Relaxed structures from a DFT study of the aqueous cleavage of the Si-N bond of Si(CH3)3-NHSiH3 (a cluster model of SiCN) by OH⁻; 3 further explicit waters

They can include metastable forms and fragments. Learned potentials proposed many of the starting structures.

The reactants' complex (3 C, 20 H, 1 N, 4 O and 2 Si atoms, charge -1, singlet), relaxed in B3LYP-D4 in a continuum of water:
30
pbc="F F F"
C -1.637 -0.664 0.337
Si -0.104 -0.473 1.389
C -0.399 0.696 2.818
C 0.416 -2.149 2.042
N 1.158 0.219 0.385
Si 2.652 0.915 0.894
O -0.153 2.43 -1.114
O -2.972 -0.135 -3.032
O -0.576 0.876 -3.211
O 1.129 -0.902 -2.406
H -2.444 -1.144 0.915
H -1.429 -1.295 -0.542
H -2.003 0.311 -0.021
H -0.697 1.695 2.462
H 0.505 0.811 3.44
H -1.202 0.308 3.466
H -0.371 -2.591 2.676
H 1.336 -2.07 2.646
H 0.616 -2.848 1.212
H 1.217 -0.23 -0.543
H 3.516 -0.006 1.688
H 3.419 1.33 -0.307
H 2.402 2.105 1.748
H -0.32 1.893 -1.951
H -2.04 0.267 -3.124
H -3.033 -0.388 -2.1
H -0.36 1.231 -4.085
H 0.263 1.776 -0.514
H 0.454 -0.22 -2.762
H 0.656 -1.747 -2.406

The products' complex (3 C, 20 H, 1 N, 4 O and 2 Si atoms, charge -1, singlet), relaxed in B3LYP-D4 in a continuum of water:
30
pbc="F F F"
C 0.832 -0.26 -2.257
Si -0.575 0.511 -1.272
C -0.023 2.21 -0.678
C -2.034 0.747 -2.44
N 1.273 -1.194 1.663
Si 2.85 -0.566 1.342
O -0.142 0.17 3.737
O -1.229 -2.995 -0.335
O -0.98 -0.428 -0.008
O -2.251 0.635 1.965
H 1.089 0.357 -3.135
H 1.745 -0.366 -1.646
H 0.556 -1.264 -2.619
H 0.846 2.13 -0.004
H -0.832 2.716 -0.122
H 0.263 2.861 -1.522
H -1.767 1.39 -3.297
H -2.38 -0.221 -2.84
H -2.885 1.217 -1.919
H 1.212 -2.192 1.871
H 3.527 -1.115 0.132
H 3.727 -0.856 2.506
H 2.73 0.902 1.161
H 0.511 -0.936 1.006
H -1.123 -1.991 -0.222
H -0.33 -3.346 -0.266
H 0.433 -0.318 3.096
H -1.762 0.232 1.157
H -2.353 1.574 1.753
H -0.929 0.398 3.19

An intermediate (3 C, 20 H, 1 N, 4 O and 2 Si atoms, charge -1, singlet), relaxed in B3LYP-D4 in a continuum of water:
30
pbc="F F F"
C -0.267 0.3 -2.15
Si -0.291 0.069 -0.266
C 1.304 0.234 0.751
C -2 -0.015 0.55
N -0.096 -1.847 -0.316
Si 1.335 -2.679 -0.778
O -0.745 2.821 2.402
O -0.625 -2.695 2.262
O -0.399 2.096 -0.105
O 1.71 3.202 -1.231
H 0.76 0.534 -2.479
H -0.907 1.134 -2.481
H -0.581 -0.61 -2.686
H 1.482 1.24 1.153
H 1.3 -0.48 1.59
H 2.174 -0.023 0.12
H -1.892 0.08 1.645
H -2.657 0.805 0.221
H -2.515 -0.97 0.355
H -0.903 -2.249 -0.801
H 2.123 -2.029 -1.87
H 2.279 -2.821 0.365
H 1.008 -4.055 -1.254
H -1.156 2.055 2.828
H -1.156 -1.99 2.66
H -0.432 -2.369 1.327
H -1.17 2.419 -0.593
H -0.618 2.535 1.441
H 2.035 2.537 -1.854
H 0.901 2.773 -0.805
